Relaxed structures: Fm-3m ScSe(100) on I4/mmm Sr2TiO4(001)

1 cell of ScSe(100) on 1 of Sr2TiO4(001), with [01-1] along [010]; the film is strained by +0.7% and +0.7% in the plane and +0.1% along its normal. The learned potential PET-MAD placed the film on the substrate, for up to three pairs of terminations. DFT then relaxed up to 6 Å on each side of the interface, with the rest of the substrate held and the rest of the film rigid, and the same atoms of each slab alone.

The interface (12 O, 5 Sc, 5 Se, 6 Sr and 3 Ti atoms), relaxed in r2SCAN+rVV10:
31
Lattice="3.8813 0 0 0 3.8813 0 0 0 43.2" pbc="T T F"
O 3.874 3.88 6.536
Sr 1.946 1.946 6.703
Ti 0.002 0.004 8.476
O 1.937 0.001 8.49
O 3.878 1.942 8.488
Sr 1.942 1.944 10.335
O 3.876 0.001 10.489
O 1.941 1.941 12.802
Sr 0 0 12.961
O 1.941 0 14.792
O 0 1.941 14.792
Ti 1.941 1.941 14.792
Sr 0 0 16.623
O 1.941 1.941 16.782
O 0.001 3.881 19.102
Sr 1.942 1.94 19.25
Ti 0.002 3.881 20.996
O 0.002 1.94 21.129
O 1.942 3.881 21.129
Sr 1.942 1.94 22.785
O 0.002 3.881 23.333
Sc 0.003 3.881 25.295
Se 1.943 1.94 25.723
Se 0.003 0 28.287
Sc 1.944 1.94 28.482
Sc 0.003 0.001 31.089
Se 1.944 1.942 31.089
Se 0.001 3.873 33.736
Sc 1.944 1.932 33.869
Sc 0.002 3.873 36.301
Se 1.943 1.932 36.646

The strained slab of Fm-3m ScSe(100) alone (5 Sc and 5 Se atoms), relaxed in r2SCAN+rVV10:
10
Lattice="3.8813 0 0 0 3.8813 0 0 0 25.6" pbc="T T F"
Se 1.946 1.938 7.198
Sc 0.005 3.879 7.61
Sc 1.946 1.94 9.995
Se 0.005 3.881 10.163
Sc 0.006 0.009 12.807
Se 1.946 1.949 12.807
Se 0.004 3.881 15.454
Sc 1.946 1.939 15.586
Sc 0.005 3.88 18.018
Se 1.945 1.939 18.363
